Relaxed surfaces of Si2ZnHf2As2 (P-4m2)

Miller indices refer to the conventional cell with roughly a = 3.6 Å, c = 9.6 Å. A slab's termination, or an adsorbate's site, needn't be the most stable one. Unless it was free, the lattice is the bulk crystal's, which may come from another functional.

A (001) slab (8 As, 8 Hf, 8 Si and 4 Zn atoms), relaxed in PBEsol with the first 14 atoms held:
28
Lattice="3.5741 0 0 0 7.1483 0 0 0 32.6112" pbc="T T F"
Si 0 0 12.327
Si 1.787 1.787 12.327
Si 0 3.574 12.327
Si 1.787 5.361 12.327
Hf 1.787 0 14.44
Hf 1.787 3.574 14.44
As 0 1.787 15.458
As 0 5.361 15.458
Zn 0 0 17.153
Zn 0 3.574 17.153
As 1.787 0 18.848
As 1.787 3.574 18.848
Hf 0 1.787 19.866
Hf 0 5.361 19.866
Zn 0 4.173 7.487
Zn 0 6.549 7.487
As 1.787 0.034 9.131
As 1.787 3.54 9.131
Hf 0 1.787 10.211
Hf 0 5.361 10.23
Si 0 0 21.982
Si 1.787 1.787 21.988
Si 0 3.574 21.982
Si 1.787 5.361 21.988
Hf 1.787 0 24.128
Hf 1.787 3.574 24.128
As 0 1.787 25.023
As 0 5.361 25.023
